Relaxed surfaces of ZrRu2 (P63/mmc)

Miller indices refer to the conventional cell with roughly a = 5.1 Å, c = 8.5 Å. A slab's termination, or an adsorbate's site, needn't be the most stable one. Unless it was free, the lattice is the bulk crystal's, which may come from another functional.

A (20-23) slab (48 Ru and 24 Zr atoms), relaxed in r2SCAN with the first 30 atoms held:
72
Lattice="5.1408 0 0 2.5704 21.7361 0 0 0 26.1878" pbc="T T F"
Ru 2.57 4.029 10.948
Zr 5.141 21.017 11.012
Zr 2.57 13.983 11.177
Ru 1.248 6.189 11.663
Ru 3.893 6.189 11.663
Ru 2.57 17.017 11.714
Ru 2.57 19.647 11.826
Ru 5.141 0.541 11.939
Ru 3.818 11.369 11.99
Ru 6.464 11.369 11.99
Zr 5.141 3.575 12.476
Zr 5.141 18.277 12.641
Ru 5.141 13.529 12.705
Zr 5.141 8.781 12.769
Zr 2.57 1.747 12.933
Ru 3.818 15.69 13.419
Ru 6.464 15.69 13.419
Ru 2.57 4.781 13.471
Ru 2.57 7.411 13.583
Ru 2.57 10.041 13.695
Ru 3.893 20.869 13.746
Ru 6.388 20.869 13.746
Zr 2.57 13.075 14.232
Zr 5.141 6.041 14.397
Ru 5.141 1.293 14.461
Zr 2.57 18.281 14.525
Zr 5.141 11.247 14.689
Ru 1.323 3.454 15.175
Ru 3.818 3.454 15.175
Ru 5.141 14.282 15.227
Zr 5.141 1.917 7.71
Zr 5.141 16.768 7.963
Ru 2.57 0.785 8.326
Ru 2.57 3.532 8.42
Ru 5.141 20.081 8.465
Ru 3.843 14.22 8.699
Ru 6.439 14.22 8.699
Zr 2.57 6.152 9.023
Ru 2.57 16.334 9.205
Zr 2.57 20.921 9.184
Zr 2.57 11.475 9.375
Zr 5.141 4.473 9.481
Ru 5.141 7.419 9.841
Ru 3.873 18.431 9.853
Ru 6.408 18.431 9.853
Ru 5.141 12.586 10.086
Ru 1.277 1.896 10.199
Ru 3.864 1.896 10.199
Ru 5.141 9.876 10.22
Zr 5.141 15.76 10.783
Zr 2.57 8.711 10.944
Ru 5.141 16.831 15.353
Ru 5.141 19.475 15.39
Ru 1.269 8.6 15.545
Ru 3.871 8.6 15.545
Zr 2.57 0.804 15.946
Ru 2.57 10.733 16.168
Zr 2.57 15.544 16.173
Zr 2.57 6.108 16.256
Zr 2.57 20.726 16.582
Ru 3.855 12.794 16.791
Ru 6.427 12.794 16.791
Ru 5.141 2.084 17.01
Ru 5.141 4.645 17.01
Ru 5.141 7.061 17.035
Ru 3.756 18.112 17.125
Ru 6.525 18.112 17.125
Zr 5.141 10.257 17.475
Ru 5.141 20.326 17.711
Zr 2.57 3.169 17.845
Ru 1.26 0.607 18.538
Ru 3.881 0.607 18.538

A (11-23) slab (48 Ru and 24 Zr atoms), relaxed in r2SCAN with the first 29 atoms held:
72
Lattice="8.9041 0 0 4.4521 11.5317 0 0 0 26.4391" pbc="T T F"
Zr 5.936 0.182 11.205
Ru 3.688 2.178 11.322
Ru 8.14 2.228 11.266
Ru 7.377 7.969 11.294
Zr 10.388 4.225 11.384
Ru 4.452 4.656 11.772
Ru 1.527 1.344 12.25
Zr 7.42 5.088 12.16
Ru 5.216 7.135 12.222
Ru 9.668 7.085 12.278
Zr 11.872 9.131 12.34
Ru 8.904 9.563 12.728
Zr 5.936 9.995 13.116
Ru 3.688 0.51 13.178
Ru 8.14 0.459 13.234
Ru 2.925 6.25 13.206
Zr 5.936 2.506 13.295
Ru 8.904 2.938 13.683
Zr 2.968 3.369 14.072
Ru 9.668 5.416 14.133
Ru 5.216 5.366 14.189
Ru 10.432 11.157 14.161
Zr 7.42 7.412 14.251
Ru 4.452 7.844 14.639
Zr 10.388 8.276 15.027
Ru 7.377 4.531 15.117
Ru 8.14 10.272 15.145
Ru 12.592 10.322 15.089
Zr 1.484 0.787 15.206
Ru 3.504 6.102 7.836
Zr 10.574 7.905 7.777
Ru 4.659 8.251 8.153
Zr 7.363 8.466 8.447
Ru 9.407 10.521 8.508
Ru 5.413 10.926 8.546
Zr 7.476 0.901 8.623
Ru 10.367 4.815 8.677
Ru 4.426 1.34 9.064
Ru 11.842 9.878 9.248
Zr 1.549 1.864 9.262
Ru 3.638 3.857 9.31
Zr 5.917 5.706 9.439
Ru 8.207 3.936 9.46
Ru 8.83 6.477 9.751
Ru 5.99 3.03 10.244
Zr 3.019 6.803 10.296
Ru 9.708 8.883 10.323
Ru 5.201 8.865 10.4
Zr 7.412 10.851 10.463
Ru 4.455 11.245 10.945
Ru 4.428 1.231 15.513
Zr 7.385 1.663 15.963
Ru 5.25 3.647 16.019
Ru 9.688 3.592 16.071
Zr 3.014 5.735 16.128
Ru 5.983 9.46 16.147
Ru 8.844 6.001 16.682
Ru 8.149 8.516 16.904
Zr 5.905 6.77 16.978
Ru 2.994 2.848 17.089
Ru 3.63 8.655 17.104
Zr 10.374 10.628 17.105
Ru 4.43 11.073 17.363
Ru 10.311 7.773 17.725
Zr 2.911 0.145 17.876
Ru 0.797 1.925 17.923
Ru 5.137 1.734 17.992
Zr 7.311 4 18.006
Ru 4.62 4.483 18.239
Ru 7.416 1.361 18.567
Zr 10.46 4.763 18.619
Ru 3.433 6.567 18.639

A (10-13) slab (80 Ru and 40 Zr atoms), relaxed in r2SCAN:
120
Lattice="5.1408 0 0 0 31.743 0 0 0 27.0256" pbc="T T F"
Ru 0 31.378 7.764
Ru 0 19.643 7.918
Ru 2.57 3.774 8.044
Zr 0 7.541 8.475
Zr 2.57 23.385 8.508
Zr 0 28.938 8.638
Ru 1.248 10.388 8.674
Ru 3.893 10.388 8.674
Zr 2.57 12.942 8.695
Ru 1.312 26.206 8.716
Ru 3.829 26.206 8.716
Zr 2.57 30.927 8.732
Ru 2.57 6.053 8.835
Ru 1.292 1.78 8.905
Ru 3.849 1.78 8.905
Zr 0 14.939 8.854
Ru 0 21.839 8.855
Zr 2.57 20.144 8.987
Zr 0 4.323 9.056
Ru 1.228 17.651 9.054
Ru 3.913 17.651 9.054
Ru 2.57 15.574 9.536
Ru 2.57 8.513 9.61
Ru 0 24.299 9.621
Ru 0 12.298 9.784
Ru 2.57 28.198 9.752
Ru 0 31.639 10.233
Zr 2.57 3.841 10.794
Zr 0 19.716 10.805
Ru 1.235 6.585 10.935
Ru 3.906 6.585 10.935
Zr 0 9.326 10.98
Ru 1.34 22.403 10.961
Ru 3.801 22.403 10.961
Zr 2.57 25.172 11
Zr 0 27.062 11.097
Ru 0 2.313 11.185
Zr 2.57 11.189 11.19
Ru 2.57 18.082 11.205
Ru 1.356 14.054 11.308
Ru 3.785 14.054 11.308
Ru 1.277 29.846 11.299
Ru 3.864 29.846 11.299
Zr 2.57 0.764 11.459
Zr 0 16.641 11.486
Ru 0 4.768 12.117
Ru 2.57 20.503 12.076
Ru 2.57 8.414 12.28
Ru 0 24.272 12.268
Ru 0 12.066 12.365
Ru 2.57 27.844 12.433
Zr 2.57 15.985 13.209
Zr 0 0.137 13.313
Ru 1.316 2.816 13.37
Ru 3.825 2.816 13.37
Zr 2.57 5.572 13.439
Ru 1.233 18.648 13.383
Ru 3.908 18.648 13.383
Zr 0 21.399 13.432
Ru 0 14.441 13.513
Ru 2.57 30.313 13.513
Zr 0 7.483 13.594
Ru 1.233 10.234 13.642
Ru 3.908 10.234 13.642
Zr 2.57 23.31 13.586
Ru 1.316 26.066 13.656
Ru 3.825 26.066 13.656
Zr 0 28.745 13.713
Zr 2.57 12.897 13.817
Ru 2.57 1.038 14.593
Ru 0 16.816 14.661
Ru 2.57 20.468 14.746
Ru 0 4.61 14.757
Ru 2.57 8.379 14.949
Ru 0 24.114 14.909
Zr 0 12.241 15.539
Zr 2.57 28.118 15.567
Ru 1.356 14.828 15.717
Ru 3.785 14.828 15.717
Ru 1.277 30.779 15.727
Ru 3.864 30.779 15.727
Ru 2.57 10.8 15.821
Zr 2.57 17.693 15.835
Ru 0 26.57 15.841
Zr 0 1.82 15.929
Zr 2.57 3.71 16.026
Zr 0 19.556 16.046
Ru 1.34 6.479 16.065
Ru 3.801 6.479 16.065
Ru 1.235 22.297 16.091
Ru 3.906 22.297 16.091
Zr 0 9.166 16.221
Zr 2.57 25.041 16.231
Ru 0 28.986 16.792
Ru 0 16.584 17.242
Ru 2.57 0.684 17.273
Ru 0 4.583 17.405
Ru 2.57 20.369 17.416
Ru 2.57 13.308 17.49
Zr 2.57 8.738 18.039
Ru 1.228 11.232 17.972
Ru 3.913 11.232 17.972
Zr 0 24.559 17.969
Ru 1.292 27.102 18.121
Ru 3.849 27.102 18.121
Ru 0 7.043 18.171
Zr 0 13.943 18.172
Ru 2.57 22.829 18.191
Ru 1.312 2.676 18.309
Ru 3.829 2.676 18.309
Zr 2.57 15.94 18.33
Zr 2.57 29.698 18.293
Ru 1.248 18.494 18.352
Ru 3.893 18.494 18.352
Zr 0 31.687 18.388
Zr 2.57 5.497 18.517
Zr 0 21.341 18.55
Ru 2.57 25.108 18.982
Ru 0 9.239 19.107
Ru 0 29.247 19.261

A (20-21) slab (80 Ru and 40 Zr atoms), relaxed in r2SCAN:
120
Lattice="5.1408 0 0 0 35.434 0 0 0 25.773" pbc="T T F"
Ru 0 3.808 8.019
Zr 0 17.672 8.071
Zr 2.57 -0.001 8.175
Ru 1.35 10.628 8.305
Ru 3.791 10.628 8.305
Ru 0 1.396 8.409
Ru 2.57 18.912 8.369
Zr 2.57 13.305 8.473
Ru 1.204 28.163 8.457
Ru 3.937 28.163 8.457
Zr 0 30.922 8.484
Ru 2.57 32.894 8.645
Ru 1.312 5.983 8.732
Ru 3.828 5.983 8.732
Ru 0 8.227 8.717
Ru 0 15.249 8.654
Zr 2.57 3.138 8.908
Ru 1.247 23.553 8.914
Ru 3.894 23.553 8.914
Ru 2.57 25.785 8.894
Zr 0 20.744 9.021
Zr 2.57 16.451 9.223
Zr 0 34.069 9.241
Ru 0 12.473 9.624
Ru 2.57 30.11 9.631
Zr 2.57 8.438 9.841
Zr 0 26.076 10.009
Ru 0 10.065 10.429
Ru 1.239 1.121 10.59
Ru 3.902 1.121 10.59
Zr 0 3.935 10.565
Ru 1.351 18.942 10.587
Ru 3.79 18.942 10.587
Zr 2.57 21.735 10.648
Ru 2.57 27.743 10.582
Ru 2.57 5.469 10.838
Ru 1.29 14.349 10.843
Ru 3.851 14.349 10.843
Ru 1.285 32.02 10.825
Ru 3.856 32.02 10.825
Zr 2.57 11.406 10.861
Ru 0 16.614 10.913
Zr 0 29.08 10.934
Ru 2.57 34.284 10.913
Ru 0 23.186 11.023
Zr 0 7 11.188
Zr 2.57 24.723 11.395
Ru 2.57 3.028 11.814
Ru 0 20.764 11.915
Zr 2.57 16.81 12.361
Zr 0 34.513 12.351
Ru 1.239 9.431 12.54
Ru 3.901 9.431 12.54
Zr 0 12.247 12.575
Zr 2.57 29.976 12.595
Ru 1.319 27.13 12.691
Ru 3.822 27.13 12.691
Ru 2.57 0.607 12.847
Ru 2.57 7.19 12.817
Ru 0 18.328 12.829
Ru 2.57 13.75 12.944
Ru 0 31.471 12.926
Ru 0 24.888 12.956
Ru 1.251 4.948 13.082
Ru 3.89 4.948 13.082
Zr 0 2.102 13.178
Zr 2.57 19.831 13.198
Ru 1.331 22.646 13.233
Ru 3.81 22.646 13.233
Zr 0 15.268 13.412
Zr 2.57 32.999 13.422
Ru 2.57 11.314 13.858
Ru 0 29.049 13.959
Zr 0 7.355 14.378
Zr 2.57 25.078 14.585
Zr 2.57 2.998 14.839
Ru 2.57 8.891 14.75
Ru 1.285 0.058 14.948
Ru 3.855 0.058 14.948
Ru 2.57 15.464 14.86
Ru 1.28 17.729 14.93
Ru 3.861 17.729 14.93
Zr 0 20.672 14.912
Ru 0 26.608 14.935
Ru 0 33.228 14.86
Zr 0 10.343 15.125
Ru 0 4.335 15.191
Ru 1.22 13.136 15.186
Ru 3.921 13.136 15.186
Zr 2.57 28.143 15.208
Ru 1.332 30.956 15.183
Ru 3.809 30.956 15.183
Ru 2.57 22.013 15.344
Zr 2.57 6.002 15.764
Zr 0 23.639 15.932
Ru 0 1.968 16.142
Ru 2.57 19.605 16.149
Zr 0 15.627 16.55
Zr 2.57 33.443 16.532
Zr 2.57 11.334 16.752
Ru 0 6.293 16.879
Ru 1.324 8.524 16.859
Ru 3.817 8.524 16.859
Zr 0 28.94 16.865
Ru 1.258 26.095 17.041
Ru 3.883 26.095 17.041
Ru 2.57 16.829 17.119
Ru 2.57 23.851 17.056
Ru 0 34.618 17.128
Zr 2.57 1.155 17.289
Ru 1.366 3.915 17.316
Ru 3.774 3.915 17.316
Zr 0 18.772 17.3
Ru 0 13.166 17.404
Ru 2.57 30.681 17.364
Ru 1.22 21.45 17.468
Ru 3.921 21.45 17.468
Zr 0 32.078 17.598
Zr 2.57 14.406 17.702
Ru 2.57 28.27 17.754
